Relaxed surfaces of Cs3Bi2I6Br3 (P-3m1)

Miller indices refer to the conventional cell with roughly a = 8.5 Å, c = 10.5 Å. A slab's termination, or an adsorbate's site, needn't be the most stable one. Unless it was free, the lattice is the bulk crystal's, which may come from another functional.

A (0001) slab (4 Bi, 6 Br, 6 Cs and 12 I atoms), relaxed in r2SCAN+rVV10 with the first 10 atoms held:
28
Lattice="8.3141 0 0 -4.1571 7.2002 0 0 0 33.351" pbc="T T F"
Bi 4.157 2.4 13.386
Cs 0 4.8 14.857
I 2.025 1.169 14.986
I 6.289 1.169 14.986
I 4.157 4.862 14.986
I 0 2.338 18.365
I -2.132 6.031 18.365
I 2.132 6.031 18.365
Cs 4.157 2.4 18.494
Bi 0 4.8 19.965
I 0 2.312 8.177
I -2.155 6.044 8.177
I 2.155 6.044 8.177
Cs 4.157 2.4 8.717
Bi 0 4.8 9.713
Cs 0 0 11.596
Br -2.059 3.611 11.604
Br 2.059 3.611 11.604
Br 0 7.178 11.604
Br 4.157 0.022 21.747
Br 2.098 3.589 21.747
Br 6.216 3.589 21.747
Cs 0 0 21.755
Bi 4.157 2.4 23.638
Cs 0 4.8 24.634
I 2.002 1.156 25.174
I 6.312 1.156 25.174
I 4.157 4.888 25.174

A (10-10) slab (4 Bi, 6 Br, 6 Cs and 12 I atoms), relaxed in r2SCAN+rVV10 with the first 9 atoms held:
28
Lattice="8.3141 0 0 0 10.1746 0 0 0 29.6112" pbc="T T F"
Bi 0 1.797 12.99
Cs 0 6.905 12.99
I 4.157 6.776 13.052
I 2.132 3.398 14.221
I 6.182 3.398 14.221
Br 0 0 15.39
Cs 4.157 0 15.39
I 2.132 6.776 16.559
I 6.182 6.776 16.559
Br 4.157 0.369 8.532
Cs 0 10.034 8.814
I 2.03 6.777 9.294
I 6.284 6.777 9.294
I 0 3.371 10.446
Bi 4.157 8.434 10.494
Cs 4.157 3.371 10.812
Br 2.062 10.098 11.926
Br 6.252 10.098 11.926
I 4.157 3.365 17.708
Cs 0 3.207 17.801
Bi 0 8.413 17.841
Br 2.161 0.039 18.821
Br 6.153 0.039 18.821
Cs 4.157 6.826 19.865
Bi 4.157 1.932 20.18
I 0 6.917 20.357
I 2.034 3.546 21.322
I 6.28 3.546 21.322

A (01-12) slab (6 Bi, 9 Br, 9 Cs and 18 I atoms), relaxed in r2SCAN+rVV10 with the first 22 atoms held:
42
Lattice="8.3141 0 0 0 17.6322 0 0 0 31.6965" pbc="T T F"
Cs 0 9.727 12.486
I 2.025 16.626 13.066
I 6.289 16.626 13.066
Br 0 5.881 13.771
Cs 4.157 5.881 13.771
I 2.025 12.767 14.476
I 6.289 12.767 14.476
Cs 0 2.034 15.056
Bi 4.157 10.838 15.073
I 4.157 2.01 15.197
Br 2.079 8.821 15.848
Br 6.236 8.821 15.848
I 0 15.632 16.5
Bi 0 6.803 16.624
Cs 4.157 15.608 16.641
I 2.132 4.875 17.221
I 6.182 4.875 17.221
Cs 0 11.761 17.926
Br 4.157 11.761 17.926
I 2.132 1.015 18.63
I 6.182 1.015 18.63
Cs 4.157 7.914 19.211
I 0 3.767 8.177
Cs 4.157 3.919 8.927
Br 4.157 0.402 9.533
Cs 0 0.436 10.135
I 2.128 6.99 10.279
I 6.186 6.99 10.279
Bi 0 5.062 10.915
Br 2.052 3.076 11.837
Br 6.262 3.076 11.837
I 4.157 9.749 12.325
Bi 4.157 0.888 12.418
Bi 0 16.776 19.124
I 0 7.915 19.342
Br 2.019 14.51 19.839
Br 6.295 14.51 19.839
Bi 4.157 12.661 20.809
I 2.057 10.65 21.401
I 6.257 10.65 21.401
Cs 0 13.583 22.735
I 4.157 13.895 23.503

A (10-12) slab (6 Bi, 9 Br, 9 Cs and 18 I atoms), relaxed in r2SCAN+rVV10 with the first 22 atoms held:
42
Lattice="8.3141 0 0 0 17.6322 0 0 0 33.0459" pbc="T T F"
Cs 4.157 5.798 14.346
I 0 5.922 14.415
Bi 0 14.626 14.363
Br 0 17.623 14.446
Cs 4.157 17.623 14.446
Bi 0 2.988 14.529
I 0 11.691 14.476
Cs 4.157 11.816 14.545
I 2.132 2.907 16.546
I 6.182 2.907 16.546
I 2.025 8.827 16.5
I 6.289 8.827 16.5
Br 2.079 14.683 16.523
Br 6.236 14.683 16.523
Bi 4.157 8.745 18.517
Cs 0 17.549 18.5
I 4.157 0.042 18.57
I 4.157 5.811 18.63
Cs 0 11.742 18.6
Br 4.157 11.742 18.6
Cs 0 5.936 18.7
Bi 4.157 14.74 18.683
I 1.976 3.087 8.203
I 6.338 3.087 8.203
Bi 4.157 3.036 10.131
I 4.157 0.028 10.342
Cs 0 5.394 10.538
Cs 0 0.268 10.636
Br 4.157 5.911 10.741
Br 2.083 2.887 12.448
Br 6.231 2.887 12.448
I 2.148 14.74 12.362
I 6.166 14.74 12.362
Br 1.972 8.867 20.54
Br 6.342 8.867 20.54
I 2.007 14.649 20.694
I 6.307 14.649 20.694
Cs 4.157 11.332 22.325
I 0 11.823 22.679
Bi 0 8.986 23.005
I 2.179 8.891 24.87
I 6.135 8.891 24.87
